Relaxed structures from a DFT study of a 3-layer stack of WS2 in AbA CaC AbA stacking; sites lettered from the bottom, anions in capitals

They can include metastable forms, forms that only their symmetry keeps from distorting, and reference structures, such as a clean host or a free molecule. Many lattices were held, and may come from another functional.

A free-standing sheet (6 S and 3 W atoms), relaxed in optB86b-vdW:
9
Lattice="2.7439 -1.5842 0 2.7439 1.5842 0 0 0 30" pbc="T T F"
S 0 0 7.191
W 1.829 0 8.77
S 0 0 10.349
S 3.659 0 13.42
W 0 0 15
S 3.659 0 16.58
S 0 0 19.651
W 1.829 0 21.23
S 0 0 22.809
